Relaxed crystal structures

LaPdSn (Pnma), relaxed in r2SCAN:
{"group": "Pnma", "cell": {"a": 7.712, "b": 4.775, "c": 8.007}, "sites": [["La", "4c", 0.0157, 0.25, 0.7013], ["Pd", "4c", 0.3026, 0.25, 0.4159], ["Sn", "4c", 0.1861, 0.25, 0.0878]]}

Pd2Sn4Bi3 (R-3m), relaxed in r2SCAN:
{"group": "R-3m", "cell": {"a": 4.556, "c": 40.3}, "sites": [["Bi", "3a", 0, 0, 0], ["Bi", "6c", 0, 0, 0.286], ["Sn", "6c", 0, 0, 0.1433], ["Sn", "6c", 0, 0, 0.4278], ["Pd", "6c", 0, 0, 0.2118]]}

Pd3Sn7Sb2 (P-3m1), relaxed in r2SCAN:
{"group": "P-3m1", "cell": {"a": 4.561, "c": 16.34}, "sites": [["Sn", "1a", 0, 0, 0], ["Sb", "2d", "1/3", "2/3", 0.0994], ["Sn", "2d", "2/3", "1/3", 0.2069], ["Pd", "2d", "1/3", "2/3", 0.271], ["Sn", "2c", 0, 0, 0.3286], ["Sn", "2d", "1/3", "2/3", 0.4416], ["Pd", "1b", 0, 0, 0.5]]}

Pd3Sn7Sb2 (P-3m1), relaxed in PBE:
{"group": "P-3m1", "cell": {"a": 4.612, "c": 16.465}, "sites": [["Sn", "1a", 0, 0, 0], ["Sb", "2d", "1/3", "2/3", 0.0988], ["Sn", "2d", "2/3", "1/3", 0.2057], ["Pd", "2d", "1/3", "2/3", 0.2698], ["Sn", "2c", 0, 0, 0.3281], ["Sn", "2d", "1/3", "2/3", 0.4414], ["Pd", "1b", 0, 0, 0.5]]}

Pd3Sn7Sb2 (P-3m1), relaxed in PBE:
{"group": "P-3m1", "cell": {"a": 4.529, "c": 17.31}, "sites": [["Sn", "1a", 0, 0, 0], ["Sn", "2d", "1/3", "2/3", 0.1024], ["Pd", "2c", 0, 0, 0.1624], ["Sn", "2d", "2/3", "1/3", 0.228], ["Sb", "2c", 0, 0, 0.3324], ["Sn", "2d", "1/3", "2/3", 0.4362], ["Pd", "1b", 0, 0, 0.5]]}

Pd3Sn7Sb2 (P3m1), relaxed in PBE:
{"group": "P3m1", "cell": {"a": 4.597, "c": 16.554}, "sites": [["Sb", "1a", 0, 0, 0], ["Sn", "1b", "1/3", "2/3", 0.0991], ["Sb", "1c", "2/3", "1/3", 0.2091], ["Pd", "1b", "1/3", "2/3", 0.2717], ["Sn", "1a", 0, 0, 0.3324], ["Sn", "1b", "1/3", "2/3", 0.4455], ["Pd", "1a", 0, 0, 0.5068], ["Sn", "1c", "2/3", "1/3", 0.5634], ["Sn", "1a", 0, 0, 0.6769], ["Pd", "1c", "2/3", "1/3", 0.734], ["Sn", "1b", "1/3", "2/3", 0.7964], ["Sn", "1c", "2/3", "1/3", 0.9052]]}

Pd3Sn7Sb2 (P3m1), no spin, relaxed in r2SCAN:
{"group": "P3m1", "cell": {"a": 4.558, "c": 16.366}, "sites": [["Sb", "1a", 0, 0, 0], ["Sn", "1b", "1/3", "2/3", 0.0997], ["Sb", "1c", "2/3", "1/3", 0.2102], ["Pd", "1b", "1/3", "2/3", 0.273], ["Sn", "1a", 0, 0, 0.3332], ["Sn", "1b", "1/3", "2/3", 0.4468], ["Pd", "1a", 0, 0, 0.5065], ["Sn", "1c", "2/3", "1/3", 0.562], ["Sn", "1a", 0, 0, 0.6767], ["Pd", "1c", "2/3", "1/3", 0.7328], ["Sn", "1b", "1/3", "2/3", 0.7939], ["Sn", "1c", "2/3", "1/3", 0.9035]]}

CePdSn (Pnma), relaxed in r2SCAN:
{"group": "Pnma", "cell": {"a": 7.558, "b": 4.736, "c": 7.965}, "sites": [["Ce", "4c", 0.0135, 0.25, 0.704], ["Pd", "4c", 0.2961, 0.25, 0.4168], ["Sn", "4c", 0.1872, 0.25, 0.0876]]}

Pd2Sn4Sb3 (R-3m), no spin, relaxed in r2SCAN:
{"group": "R-3m", "cell": {"a": 4.569, "c": 37.879}, "sites": [["Sb", "3a", 0, 0, 0], ["Sn", "6c", 0, 0, 0.2915], ["Sn", "6c", 0, 0, 0.1419], ["Sb", "6c", 0, 0, 0.4238], ["Pd", "6c", 0, 0, 0.2174]]}

La2RhAuSn2 (P21/m), relaxed in r2SCAN:
{"group": "P2_1/m", "cell": {"a": 7.662, "b": 4.789, "c": 8.068, "beta": 88.32}, "sites": [["La", "2e", 0.0238, 0.25, 0.6954], ["La", "2e", 0.5136, 0.25, 0.7984], ["Rh", "2e", 0.2941, 0.25, 0.4256], ["Au", "2e", 0.8001, 0.25, 0.0862], ["Sn", "2e", 0.1906, 0.25, 0.1036], ["Sn", "2e", 0.6732, 0.25, 0.424]]}

PdInSn (R-3m), no spin, relaxed in r2SCAN:
{"group": "R-3m", "cell": {"a": 4.537, "c": 22.39}, "sites": [["Pd", "3a", 0, 0, 0], ["Pd", "3b", 0, 0, 0.5], ["Sn", "6c", 0, 0, 0.123], ["In", "6c", 0, 0, 0.3741]]}

LaPdSn (P-62m), relaxed in r2SCAN:
{"group": "P-62m", "cell": {"a": 7.7, "c": 4.212}, "sites": [["La", "3f", 0.5848, 0, 0], ["Sn", "3g", 0.2464, 0, 0.5], ["Pd", "1a", 0, 0, 0], ["Pd", "2d", "1/3", "2/3", 0.5]]}
